Relaxed point defects in Zr2GeN (P63/mmc)

Each is one defect in a periodic cell, named by the atoms that it adds and removes. Nearby atoms may have rearranged, and its site needn't be the most stable one. Unless it was free, the lattice is the bulk crystal's, which may come from another functional.

One Zr vacancy (Ge18N18Zr35), relaxed in r2SCAN:
71
Lattice="-9.8687 0 0 4.9343 -8.5465 0 0 0 13.5362" pbc="T T T"
N -3.277 -5.691 0.016
N 3.277 -5.691 0.016
N 0 -0.014 0.016
Zr -3.284 -7.6 1.27
Zr 0 -7.6 1.256
Zr 3.284 -7.6 1.27
Zr -4.934 -4.742 1.27
Zr -1.647 -4.749 1.278
Zr 1.647 -4.749 1.278
Zr -6.577 -1.898 1.256
Zr -3.292 -1.898 1.256
Zr 0 -1.897 1.278
Ge -1.646 -6.684 3.399
Ge 1.646 -6.684 3.399
Ge -4.934 -6.647 3.397
Ge -6.547 -3.781 3.399
Ge -3.322 -3.781 3.399
Ge 0 -3.798 3.356
Ge -8.193 -0.93 3.399
Ge -4.934 -0.95 3.395
Ge -1.676 -0.93 3.399
Zr 0 -7.611 5.538
Zr -1.605 -4.725 5.47
Zr 1.605 -4.725 5.47
Zr -6.567 -1.892 5.538
Zr -3.302 -1.892 5.538
Zr 0 -1.945 5.47
Zr -3.335 -7.57 5.574
Zr 3.335 -7.57 5.574
Zr -4.934 -4.801 5.574
N -3.217 -5.656 6.724
N 3.217 -5.656 6.724
N 0 -0.084 6.724
N -1.671 -8.531 6.817
N 1.671 -8.531 6.817
N 0 -5.704 6.772
N -4.934 -2.879 6.817
N -8.218 -2.846 6.772
N -1.65 -2.846 6.772
Zr -1.686 -6.626 8.022
Zr 1.686 -6.626 8.022
Zr -6.577 -3.845 8.022
Zr -3.292 -3.845 8.022
Zr 0 -3.798 8.016
Zr -8.263 -0.924 8.022
Zr -1.606 -0.924 8.022
Zr -4.934 -0.95 8.068
Ge -3.482 -7.486 10.101
Ge 0 -7.548 10.146
Ge 3.482 -7.486 10.101
Ge -4.934 -4.971 10.101
Ge -1.638 -4.744 10.141
Ge 1.638 -4.744 10.141
Ge -6.621 -1.923 10.146
Ge -3.248 -1.923 10.146
Ge 0 -1.907 10.141
Zr -4.934 -0.95 12.237
Zr -1.657 -6.651 12.266
Zr 1.657 -6.651 12.266
Zr -4.934 -6.647 12.338
Zr -6.57 -3.807 12.266
Zr -3.298 -3.807 12.266
Zr 0 -3.798 12.274
Zr -8.227 -0.938 12.266
Zr -1.642 -0.938 12.266
N 0 -5.701 13.529
N -8.221 -2.847 13.529
N -4.934 -2.841 13.524
N -1.648 -2.847 13.529
N -6.572 -0.004 13.524
N -3.296 -0.004 13.524

One N vacancy (Ge18N17Zr36), relaxed in r2SCAN:
71
Lattice="-9.8687 0 0 4.9343 -8.5465 0 0 0 13.5362" pbc="T T T"
N -3.276 -5.674 0
N 3.276 -5.674 0
N -1.658 -2.872 0
N 1.658 -2.872 0
N -4.934 -2.849 0.016
N -6.552 0 0
N -3.317 0 0
Zr -3.242 -7.57 1.281
Zr 0 -7.598 1.264
Zr 3.242 -7.57 1.281
Zr -4.934 -4.77 1.262
Zr -1.646 -4.748 1.264
Zr 1.646 -4.748 1.264
Zr 0 -1.954 1.281
Zr -6.598 -1.888 1.262
Zr -3.27 -1.888 1.262
Ge -4.934 -6.71 3.391
Ge -1.637 -6.643 3.381
Ge 1.637 -6.643 3.381
Ge -6.542 -3.777 3.386
Ge -3.327 -3.777 3.386
Ge 0 -3.807 3.381
Ge -4.934 -0.993 3.386
Ge -8.278 -0.918 3.391
Ge -1.59 -0.918 3.391
Zr -3.284 -7.594 5.508
Zr 0 -7.604 5.501
Zr 3.284 -7.594 5.508
Zr -4.934 -4.748 5.511
Zr -1.651 -4.744 5.501
Zr 1.651 -4.744 5.501
Zr -6.579 -1.899 5.511
Zr -3.29 -1.899 5.511
Zr 0 -1.905 5.508
N -3.288 -5.695 6.768
N 0 -5.698 6.753
N 3.288 -5.695 6.768
N -1.647 -2.852 6.768
N 1.647 -2.852 6.768
N -4.934 -2.849 6.783
N -6.576 0 6.768
N -3.293 0 6.768
N 0 0 6.768
Zr -4.934 -6.641 8.028
Zr -1.645 -6.647 8.025
Zr 1.645 -6.647 8.025
Zr -6.586 -3.802 8.035
Zr -3.283 -3.802 8.035
Zr 0 -3.798 8.025
Zr -8.219 -0.953 8.028
Zr -1.65 -0.953 8.028
Zr -4.934 -0.942 8.035
Ge -3.344 -7.628 10.145
Ge 3.344 -7.628 10.145
Ge 0 -1.836 10.145
Ge 0 -7.554 10.151
Ge -1.608 -4.77 10.151
Ge 1.608 -4.77 10.151
Ge -4.934 -4.739 10.155
Ge -6.572 -1.904 10.155
Ge -3.297 -1.904 10.155
Zr -1.664 -6.658 12.274
Zr 1.664 -6.658 12.274
Zr -4.934 -6.593 12.255
Zr -6.58 -3.799 12.272
Zr -3.289 -3.799 12.272
Zr 0 -3.776 12.274
Zr -8.177 -0.977 12.255
Zr -1.692 -0.977 12.255
Zr -4.934 -0.949 12.272
N 0 -5.698 13.521
